Relaxed structures: Ia-3 La2O3(110) on Pnma Sb2Se3(100)

2 cells of La2O3(110) on 4 of Sb2Se3(100), with [001] along [001]; the film is strained by +2.6% and −0.4% in the plane and −1.1% along its normal. The learned potential PET-MAD placed the film on the substrate, for up to three pairs of terminations. DFT then relaxed up to 6 Å on each side of the interface, with the rest of the substrate held and the rest of the film rigid, and the same atoms of each slab alone.

The interface (80 La, 120 O, 64 Sb and 96 Se atoms), relaxed in r2SCAN+rVV10:
360
Lattice="0 11.6356 0 -15.9659 0 0 0 0 56" pbc="T T F"
Se -14.972 2.22 6.51
Se -10.981 2.22 6.51
Se -6.989 2.22 6.51
Se -2.998 2.22 6.51
Se -12.978 5.281 7.327
Se -8.986 5.281 7.327
Se -4.995 5.281 7.327
Se -1.004 5.281 7.327
Sb -12.98 0.526 7.382
Sb -8.989 0.526 7.382
Sb -4.997 0.526 7.382
Sb -1.006 0.526 7.382
Se -14.968 10.084 8.506
Se -10.977 10.084 8.506
Se -6.986 10.084 8.506
Se -2.994 10.084 8.506
Sb -14.974 4.043 8.571
Sb -10.982 4.043 8.571
Sb -6.991 4.043 8.571
Sb -2.999 4.043 8.571
Sb -12.978 7.879 9.488
Sb -8.986 7.879 9.488
Sb -4.995 7.879 9.488
Sb -1.004 7.879 9.488
Se -12.974 1.492 9.76
Se -8.983 1.492 9.76
Se -4.991 1.492 9.76
Se -1 1.492 9.76
Se -14.972 6.416 10.591
Se -10.981 6.416 10.591
Se -6.989 6.416 10.591
Se -2.998 6.416 10.591
Sb -14.973 11.212 10.834
Sb -10.982 11.212 10.834
Sb -6.99 11.212 10.834
Sb -2.999 11.212 10.834
Se -12.972 9.385 11.659
Se -8.981 9.385 11.659
Se -4.989 9.385 11.659
Se -0.998 9.385 11.659
Se -14.968 3.567 12.614
Se -10.977 3.567 12.614
Se -6.985 3.567 12.614
Se -2.994 3.567 12.614
Sb -12.972 5.378 13.393
Sb -8.981 5.378 13.393
Sb -4.989 5.378 13.393
Sb -0.998 5.378 13.393
Se -12.972 0.633 13.605
Se -8.981 0.633 13.605
Se -4.989 0.633 13.605
Se -0.998 0.633 13.605
Se -14.968 7.304 14.495
Se -10.977 7.304 14.495
Se -6.985 7.304 14.495
Se -2.994 7.304 14.495
Sb -14.968 1.996 14.775
Sb -10.977 1.996 14.775
Sb -6.985 1.996 14.775
Sb -2.994 1.996 14.775
Sb -12.972 9.64 15.494
Sb -8.981 9.64 15.494
Sb -4.989 9.64 15.494
Sb -0.998 9.64 15.494
Se -12.972 4.331 15.775
Se -8.981 4.331 15.775
Se -4.989 4.331 15.775
Se -0.998 4.331 15.775
Se -14.968 11.002 16.664
Se -10.977 11.002 16.664
Se -6.985 11.002 16.664
Se -2.994 11.002 16.664
Sb -14.968 6.258 16.877
Sb -10.977 6.258 16.877
Sb -6.985 6.258 16.877
Sb -2.994 6.258 16.877
Se -12.972 8.068 17.656
Se -8.981 8.068 17.656
Se -4.989 8.068 17.656
Se -0.998 8.068 17.656
Se -14.968 2.251 18.61
Se -10.977 2.251 18.61
Se -6.985 2.251 18.61
Se -2.994 2.251 18.61
Sb -12.972 0.44 19.39
Sb -8.981 0.44 19.39
Sb -4.989 0.44 19.39
Sb -0.998 0.44 19.39
Se -12.972 5.184 19.602
Se -8.981 5.184 19.602
Se -4.989 5.184 19.602
Se -0.998 5.184 19.602
Se -14.968 10.149 20.491
Se -10.977 10.149 20.491
Se -6.985 10.149 20.491
Se -2.994 10.149 20.491
Sb -14.968 3.822 20.772
Sb -10.977 3.822 20.772
Sb -6.985 3.822 20.772
Sb -2.994 3.822 20.772
Sb -12.972 7.814 21.491
Sb -8.981 7.814 21.491
Sb -4.989 7.814 21.491
Sb -0.998 7.814 21.491
Se -12.972 1.487 21.771
Se -8.981 1.487 21.771
Se -4.989 1.487 21.771
Se -0.998 1.487 21.771
Se -14.968 6.451 22.661
Se -10.977 6.451 22.661
Se -6.985 6.451 22.661
Se -2.994 6.451 22.661
Sb -14.968 11.196 22.873
Sb -10.977 11.196 22.873
Sb -6.985 11.196 22.873
Sb -2.994 11.196 22.873
Se -12.972 9.385 23.652
Se -8.981 9.385 23.652
Se -4.989 9.385 23.652
Se -0.998 9.385 23.652
Se -14.868 3.582 24.633
Se -11.011 3.604 24.642
Se -6.864 3.62 24.572
Se -2.897 3.651 24.66
Sb -4.859 5.312 25.421
Sb -12.955 5.255 25.475
Sb -8.92 5.553 25.498
Se -12.93 0.583 25.641
Se -8.947 0.733 25.567
Se -4.869 0.716 25.584
Se -0.948 0.7 25.585
Sb -0.997 5.793 25.666
Se -15.007 7.724 26.287
Se -6.953 7.361 26.435
Se -2.885 7.537 26.398
Se -10.864 7.354 26.461
Sb -10.886 2.043 26.788
Sb -15.007 2.102 26.771
Sb -2.874 2.106 26.812
Sb -6.932 2.224 26.794
Sb -0.845 9.402 27.302
Sb -12.879 9.993 27.337
Sb -4.917 10.195 27.328
Sb -8.897 9.861 27.383
Se -8.897 4.158 27.742
Se -4.958 4.273 27.822
Se -12.933 4.311 27.947
Se -0.928 4.312 27.906
Se -14.826 11.035 28.655
Se -10.861 11.106 28.708
Se -6.984 11.166 28.679
Se -3.13 11.22 28.823
Sb -10.868 6.502 28.917
Sb -6.901 6.512 28.853
Sb -14.849 6.237 29.042
Sb -2.955 6.556 29.253
Se -8.874 8.229 29.626
Se -5.043 8.185 29.691
Se -0.926 8.183 29.676
Se -12.824 7.936 29.831
O -14.952 5.476 30.887
O -2.845 6.268 31.251
La -8.568 4.556 31.454
La -0.535 10.693 31.547
O -10.763 0.721 31.626
La -12.807 11.011 31.634
O -6.595 3.311 31.704
La -12.68 4.963 31.706
La -4.799 10.907 31.704
La -4.964 4.902 31.75
O -10.585 5.797 31.773
O -6.952 11.534 31.83
O -14.982 0.634 31.928
La -1.156 4.557 31.868
La -9.148 10.671 31.883
O -3.18 3.492 32.041
O -7.107 6.123 31.989
O -14.519 9.421 31.971
O -2.567 11.617 32.131
O -11.2 9.495 32.185
O -12.747 3.337 33.241
O -4.734 9.143 33.218
La -15.016 7.72 33.297
La -7.047 1.722 33.356
O -9.009 3.406 33.369
O -1.021 9.177 33.358
O -0.679 3.036 33.517
O -13.002 6.328 33.485
La -10.769 7.673 33.457
La -2.853 7.664 33.502
O -8.668 8.835 33.494
La -10.827 1.791 33.646
La -2.815 1.77 33.602
O -0.932 6.058 33.635
O -4.939 0.593 33.725
O -4.643 6.043 33.772
La -6.638 7.649 33.761
O -12.685 0.276 33.87
O -8.963 0.297 33.939
La -14.582 1.816 33.853
O -6.734 3.029 35.415
La -12.576 4.754 35.364
O -14.73 8.756 35.376
O -11.042 9.198 35.42
La -4.589 10.519 35.367
O -3.031 3.437 35.451
O -10.541 6.142 35.478
O -2.521 0.265 35.584
La -8.818 4.414 35.566
La -0.852 4.397 35.571
O -7.134 6.153 35.623
La -8.841 10.172 35.568
La -0.848 10.19 35.562
O -15.143 0.283 35.656
O -2.92 8.763 35.652
O -6.591 9.222 35.723
O -10.947 3.099 35.776
O -14.603 3.46 35.762
La -5.063 4.713 35.792
La -13.039 10.509 35.759
O -8.757 0.314 37.241
O -0.774 6.132 37.241
O -5.006 0.214 37.325
La -3.064 1.812 37.319
O -12.989 6.032 37.325
La -11.047 7.63 37.319
O -12.67 0.603 37.454
La -14.814 1.812 37.546
La -6.831 1.81 37.544
O -4.687 6.421 37.454
La -14.814 7.628 37.544
La -6.831 7.63 37.546
O -0.999 3.013 37.639
O -8.982 8.831 37.639
La -10.597 1.802 37.773
O -4.911 3.303 37.848
O -8.658 3.404 37.761
La -2.614 7.62 37.773
O -12.894 9.12 37.848
O -0.675 9.221 37.761
La -0.623 4.717 39.301
La -8.606 10.534 39.301
O -15.036 0.204 39.357
O -2.753 0.592 39.373
O -7.053 6.022 39.357
O -10.736 6.41 39.373
O -14.509 3.308 39.462
La -12.822 5.05 39.525
La -4.845 5.049 39.526
O -6.526 9.126 39.462
La -12.828 10.866 39.526
La -4.839 10.868 39.525
O -11.134 3.302 39.592
O -3.151 9.12 39.592
O -10.605 0.197 39.693
O -6.917 0.598 39.681
O -2.622 6.015 39.693
O -14.9 6.416 39.681
La -9.052 4.718 39.751
La -1.069 10.536 39.751
O -4.764 3.303 41.203
O -12.747 9.121 41.203
La -15.037 1.814 41.282
O -1.012 3.405 41.291
La -7.055 7.632 41.282
O -8.995 9.223 41.291
O -8.677 3.01 41.416
O -0.694 8.828 41.416
La -10.822 1.801 41.509
La -2.839 1.809 41.506
La -10.822 7.626 41.506
La -2.839 7.619 41.509
O -12.974 0.604 41.602
O -4.991 6.421 41.602
O -4.663 0.216 41.724
La -6.606 1.805 41.735
O -12.646 6.034 41.724
La -14.589 7.623 41.735
O -0.916 0.314 41.808
O -8.899 6.132 41.808
O -14.728 3.027 43.336
O -11.044 3.413 43.32
La -4.611 4.712 43.264
O -6.745 8.845 43.336
O -3.061 9.231 43.32
La -12.594 10.53 43.264
O -10.516 0.312 43.427
O -2.533 6.13 43.427
La -8.824 4.384 43.487
La -0.843 4.386 43.492
La -8.826 10.204 43.492
La -0.841 10.201 43.487
O -7.136 0.315 43.555
O -2.931 3.019 43.644
O -15.119 6.133 43.555
O -10.914 8.837 43.644
O -6.611 3.416 43.656
La -13.04 4.721 43.712
O -14.594 9.234 43.656
La -5.057 10.539 43.712
O -0.797 0.317 45.145
O -8.78 6.135 45.145
O -12.996 0.223 45.219
La -11.06 1.809 45.23
O -5.013 6.041 45.219
La -3.077 7.627 45.23
O -4.674 0.594 45.396
La -14.808 1.816 45.442
La -6.834 1.791 45.444
O -12.657 6.411 45.396
La -14.817 7.609 45.444
La -6.825 7.634 45.442
O -8.98 2.988 45.52
O -0.997 8.806 45.52
La -2.6 1.786 45.645
La -10.583 7.604 45.645
O -12.893 3.326 45.747
O -0.682 3.391 45.684
O -4.91 9.144 45.747
O -8.665 9.209 45.684
O -10.724 0.511 47.243
La -8.612 4.659 47.217
O -2.741 6.329 47.243
La -0.629 10.477 47.217
O -7.053 0.207 47.306
O -6.552 3.289 47.326
O -15.036 6.025 47.306
O -14.535 9.107 47.326
La -4.842 4.991 47.414
La -12.825 10.809 47.414
La -12.831 5.041 47.531
La -4.848 10.859 47.531
O -14.877 0.584 47.558
O -3.128 3.232 47.592
O -6.894 6.401 47.558
O -11.111 9.049 47.592
O -2.605 0.243 47.664
O -10.588 6.061 47.664
La -1.004 4.622 47.805
La -8.987 10.439 47.805
O -12.879 3.145 48.925
O -4.896 8.963 48.925
O -9.077 3.261 48.98
O -1.094 9.078 48.98
La -7.146 1.752 49.105
La -15.129 7.569 49.105
La -10.806 1.691 49.247
La -2.823 7.509 49.247
La -2.856 1.776 49.298
O -0.676 2.719 49.276
La -10.839 7.594 49.298
O -8.659 8.536 49.276
O -4.946 0.939 49.364
O -12.929 6.757 49.364
O -12.719 0.233 49.482
La -14.501 1.726 49.495
O -4.737 6.051 49.482
La -6.518 7.543 49.495
O -8.925 0.365 49.554
O -0.942 6.183 49.554

The strained slab of Ia-3 La2O3(110) alone (80 La and 120 O atoms), relaxed in r2SCAN+rVV10:
200
Lattice="0 11.6356 0 -15.9659 0 0 0 0 32" pbc="T T F"
O -10.818 0.617 7.004
La -8.527 4.758 6.987
O -14.963 5.773 7.045
O -2.835 6.434 7.004
La -0.544 10.576 6.987
O -6.98 11.591 7.044
O -6.582 3.469 7.15
La -12.812 5.104 7.193
La -4.829 5.101 7.199
O -14.565 9.287 7.151
La -12.812 10.92 7.199
La -4.829 10.921 7.193
O -2.622 0.02 7.27
O -10.605 5.838 7.27
O -15.022 0.505 7.388
La -1.157 4.851 7.371
O -7.04 6.323 7.388
La -9.14 10.669 7.371
O -3.199 3.556 7.48
O -11.182 9.374 7.48
La -7.032 1.823 8.707
O -12.762 3.359 8.659
La -15.014 7.64 8.707
O -4.779 9.177 8.659
O -8.984 3.439 8.804
O -1.001 9.257 8.804
La -2.762 1.832 8.944
La -10.745 7.649 8.944
La -10.836 1.85 9.01
O -0.674 3.075 8.956
La -2.853 7.667 9.01
O -8.656 8.893 8.956
O -4.938 0.599 9.065
O -12.921 6.416 9.065
O -12.663 0.274 9.31
O -8.95 0.335 9.312
La -14.609 1.86 9.279
O -4.68 6.091 9.31
O -0.967 6.152 9.311
La -6.626 7.678 9.279
O -6.728 2.999 10.838
La -12.558 4.755 10.829
O -14.712 8.816 10.838
La -4.575 10.572 10.829
O -3.042 3.414 10.868
O -11.025 9.232 10.868
O -2.521 0.315 10.97
La -8.809 4.401 11.031
La -0.852 4.395 11.032
O -10.504 6.133 10.97
La -8.835 10.213 11.032
La -0.826 10.219 11.031
O -15.132 0.332 11.097
O -7.149 6.15 11.097
O -10.925 3.061 11.182
O -14.576 3.451 11.201
La -5.057 4.707 11.243
O -2.942 8.879 11.182
O -6.593 9.269 11.201
La -13.04 10.525 11.243
O -8.745 0.328 12.694
O -0.762 6.146 12.694
O -4.994 0.229 12.778
La -3.053 1.827 12.772
O -12.977 6.046 12.778
La -11.036 7.644 12.772
O -12.658 0.618 12.907
O -4.675 6.436 12.907
La -14.802 1.826 12.999
La -6.819 1.824 12.997
La -14.802 7.642 12.997
La -6.819 7.644 12.999
O -0.987 3.028 13.092
O -8.97 8.845 13.092
La -10.585 1.817 13.226
O -8.646 3.418 13.214
La -2.602 7.634 13.226
O -0.663 9.236 13.214
O -4.899 3.317 13.301
O -12.882 9.135 13.301
O -15.024 0.218 14.81
O -2.741 0.606 14.826
La -0.611 4.731 14.755
O -7.041 6.036 14.81
O -10.724 6.424 14.826
La -8.594 10.549 14.755
O -14.497 3.323 14.916
O -6.514 9.14 14.916
O -11.122 3.316 15.045
La -12.81 5.064 14.978
La -4.833 5.063 14.979
O -3.139 9.134 15.045
La -12.816 10.881 14.979
La -4.827 10.882 14.978
O -10.593 0.212 15.146
O -6.905 0.612 15.134
O -2.611 6.029 15.146
O -14.888 6.43 15.134
La -9.04 4.733 15.204
La -1.057 10.55 15.204
La -15.026 1.829 16.735
O -4.753 3.317 16.657
O -1 3.42 16.744
La -7.043 7.646 16.735
O -12.735 9.135 16.657
O -8.983 9.238 16.744
O -8.665 3.024 16.869
O -0.682 8.842 16.869
La -10.81 1.816 16.962
La -2.827 1.823 16.959
La -10.81 7.641 16.959
La -2.827 7.634 16.962
O -12.962 0.618 17.055
O -4.979 6.436 17.055
O -4.652 0.23 17.177
La -6.594 1.82 17.189
O -12.634 6.048 17.177
La -14.577 7.637 17.189
O -0.904 0.329 17.262
O -8.887 6.147 17.262
La -4.599 4.727 18.717
La -12.582 10.545 18.717
O -14.716 3.041 18.789
O -11.032 3.428 18.773
O -6.733 8.859 18.789
O -3.049 9.245 18.773
O -10.504 0.327 18.88
La -8.812 4.398 18.94
La -0.831 4.401 18.945
O -2.521 6.145 18.88
La -8.814 10.219 18.945
La -0.829 10.216 18.94
O -7.125 0.33 19.009
O -15.108 6.147 19.009
O -2.919 3.033 19.097
O -6.599 3.43 19.109
O -10.902 8.851 19.097
O -14.582 9.248 19.109
La -13.028 4.735 19.165
La -5.045 10.553 19.165
O -0.785 0.332 20.598
O -8.768 6.149 20.598
O -12.984 0.238 20.672
La -11.048 1.823 20.683
O -5.001 6.056 20.672
La -3.065 7.641 20.683
O -4.662 0.608 20.849
O -12.645 6.426 20.849
La -14.796 1.831 20.895
La -6.822 1.805 20.897
La -14.805 7.623 20.897
La -6.813 7.649 20.895
O -8.968 3.003 20.974
O -0.985 8.82 20.974
La -2.588 1.801 21.098
O -0.671 3.405 21.137
La -10.572 7.619 21.098
O -8.653 9.223 21.137
O -12.882 3.341 21.201
O -4.899 9.159 21.201
O -10.713 0.525 22.696
La -8.6 4.674 22.671
O -2.73 6.343 22.696
La -0.617 10.492 22.671
O -7.042 0.221 22.76
O -6.54 3.304 22.779
O -15.024 6.039 22.76
O -14.523 9.122 22.779
La -4.83 5.005 22.867
La -12.813 10.823 22.867
O -14.865 0.598 23.012
O -3.117 3.246 23.046
La -12.819 5.056 22.985
O -6.882 6.416 23.012
O -11.1 9.064 23.046
La -4.836 10.873 22.985
O -2.593 0.257 23.117
O -10.576 6.075 23.117
La -0.992 4.636 23.259
La -8.975 10.454 23.259
O -12.867 3.16 24.378
O -9.065 3.275 24.433
O -4.884 8.977 24.378
O -1.082 9.093 24.433
La -7.135 1.766 24.559
La -15.117 7.584 24.559
La -10.794 1.706 24.7
O -0.664 2.733 24.73
La -2.811 7.524 24.7
O -8.647 8.551 24.73
O -4.934 0.954 24.817
La -2.844 1.79 24.751
O -12.917 6.772 24.817
La -10.827 7.608 24.751
O -12.707 0.248 24.936
La -14.489 1.74 24.948
O -4.725 6.066 24.936
La -6.506 7.558 24.948
O -8.913 0.38 25.007
O -0.93 6.197 25.007

The strained slab of Ia-3 La2O3(110) alone (80 La and 120 O atoms), relaxed in r2SCAN+rVV10:
200
Lattice="0 11.6356 0 -15.9659 0 0 0 0 32" pbc="T T F"
O -6.625 0.354 6.947
O -14.608 6.172 6.947
O -2.841 0.509 7.01
La -9.049 4.821 7.045
O -10.824 6.327 7.01
La -1.065 10.638 7.045
La -4.737 4.772 7.248
O -2.631 5.599 7.185
La -12.72 10.59 7.248
O -10.614 11.417 7.185
O -6.917 3.83 7.301
La -12.734 4.855 7.266
O -14.899 9.648 7.301
La -4.751 10.673 7.261
La -0.428 4.798 7.413
La -8.412 10.617 7.413
O -14.472 3.299 7.536
O -6.489 9.118 7.536
O -10.663 3.418 7.6
O -2.679 9.236 7.6
La -6.556 1.915 8.724
La -14.539 7.733 8.724
O -12.956 0.505 8.87
O -4.972 6.323 8.87
O -0.685 0.162 8.962
La -10.721 1.492 8.996
O -4.458 3.307 8.952
O -8.669 5.98 8.962
La -2.737 7.309 8.995
O -12.441 9.125 8.952
La -2.735 1.554 9.101
La -10.718 7.372 9.101
O -8.507 0.533 9.21
O -1.024 3.267 9.205
O -0.523 6.35 9.21
O -9.007 9.085 9.206
O -4.827 0.211 9.269
La -14.94 1.895 9.316
O -12.81 6.031 9.271
La -6.957 7.713 9.316
O -10.658 3.234 10.781
O -6.904 3.151 10.849
O -14.887 8.969 10.849
O -2.675 9.052 10.781
La -4.989 4.758 10.879
La -12.972 10.575 10.879
O -14.561 3.563 11.011
O -6.579 9.381 11.011
O -10.889 0.143 11.142
La -8.74 4.729 11.083
La -0.747 4.77 11.091
O -2.906 5.961 11.142
La -0.757 10.547 11.083
La -8.73 10.588 11.091
O -2.567 0.521 11.307
La -12.481 4.751 11.306
O -10.55 6.339 11.307
La -4.498 10.569 11.306
O -14.766 0.418 11.389
O -6.783 6.237 11.389
La -10.507 1.847 12.833
La -2.524 7.665 12.833
O -0.973 3.147 12.889
O -4.658 3.533 12.904
O -8.956 8.965 12.889
O -12.641 9.351 12.904
O -8.429 0.43 12.996
O -0.446 6.248 12.996
O -5.049 0.427 13.124
La -14.719 2.176 13.055
La -6.739 2.174 13.06
O -13.032 6.245 13.124
La -14.722 7.992 13.06
La -6.736 7.994 13.055
O -12.506 3.144 13.224
O -8.827 3.541 13.213
O -4.523 8.962 13.224
O -0.844 9.359 13.213
La -2.97 1.839 13.281
La -10.953 7.657 13.281
O -14.653 0.428 14.735
O -6.67 6.246 14.735
O -10.901 0.528 14.819
La -0.977 4.748 14.813
O -2.918 6.346 14.819
La -8.96 10.566 14.813
O -2.599 0.139 14.948
O -10.582 5.957 14.948
La -12.726 4.748 15.04
La -4.744 4.75 15.038
La -12.727 10.568 15.038
La -4.744 10.566 15.04
O -14.877 3.547 15.133
O -6.895 9.364 15.133
O -6.57 3.156 15.255
O -2.824 3.257 15.342
La -8.509 4.758 15.268
O -14.553 8.974 15.255
O -10.807 9.075 15.342
La -0.526 10.576 15.268
La -14.501 1.843 16.796
La -6.518 7.661 16.796
O -8.649 0.15 16.867
O -4.966 0.538 16.851
O -0.666 5.968 16.867
O -12.949 6.356 16.851
La -10.735 1.51 17.019
La -2.757 1.511 17.02
O -12.421 3.252 16.957
La -10.74 7.329 17.02
La -2.752 7.328 17.019
O -4.438 9.07 16.957
O -9.046 3.258 17.086
O -1.063 9.076 17.086
O -12.813 0.144 17.175
O -0.535 0.545 17.186
La -6.964 1.842 17.245
O -4.83 5.962 17.175
O -8.518 6.363 17.186
La -14.947 7.66 17.245
O -2.677 3.257 18.697
O -10.66 9.075 18.697
O -14.891 3.155 18.785
La -12.95 4.746 18.776
O -6.908 8.972 18.785
La -4.967 10.564 18.776
O -6.59 3.55 18.91
O -14.573 9.368 18.91
La -8.735 4.758 19.003
La -0.752 4.751 19
La -8.735 10.569 19
La -0.752 10.576 19.003
O -2.903 0.139 19.096
O -10.886 5.956 19.096
O -10.559 0.526 19.218
La -4.519 4.755 19.229
O -2.576 6.344 19.218
La -12.502 10.573 19.229
O -6.811 0.428 19.303
O -14.794 6.246 19.303
La -2.524 1.873 20.747
La -10.507 7.691 20.747
O -8.961 3.125 20.791
O -12.616 3.505 20.81
O -0.978 8.943 20.791
O -4.633 9.323 20.81
O -0.43 0.433 20.884
O -8.413 6.251 20.884
O -13.028 0.442 21.014
La -14.729 2.163 20.956
La -6.719 2.173 20.954
O -5.045 6.26 21.014
La -14.702 7.991 20.954
La -6.747 7.981 20.956
La -10.968 1.821 21.149
O -4.528 3.169 21.134
O -0.84 3.574 21.147
La -2.985 7.639 21.149
O -12.511 8.987 21.134
O -8.823 9.392 21.147
O -6.606 0.422 22.662
O -2.89 0.484 22.661
La -8.923 4.721 22.71
O -14.589 6.24 22.662
O -10.873 6.302 22.661
La -0.94 10.539 22.71
O -10.621 0.172 22.919
O -2.638 5.99 22.919
O -6.904 3.488 23.027
La -12.706 4.722 22.972
La -4.816 4.748 23.044
O -14.887 9.306 23.027
La -4.723 10.54 22.972
La -12.799 10.566 23.044
O -14.559 3.137 23.17
O -6.576 8.955 23.17
O -10.77 3.21 23.338
La -0.551 4.753 23.263
O -2.787 9.028 23.338
La -8.534 10.571 23.263
O -4.381 3.051 24.512
O -12.364 8.869 24.512
O -0.53 0.258 24.572
La -6.418 1.72 24.611
O -8.513 6.076 24.572
La -14.4 7.537 24.611
O -12.93 0.759 24.733
O -4.947 6.577 24.733
La -10.716 1.486 24.816
La -2.75 1.496 24.753
O -0.988 3.134 24.829
La -10.733 7.313 24.753
La -2.733 7.304 24.816
O -8.971 8.952 24.829
O -8.576 0.81 24.948
O -0.593 6.628 24.948
O -4.738 0.132 24.967
La -15.008 1.831 25.008
O -12.721 5.95 24.967
La -7.026 7.649 25.008
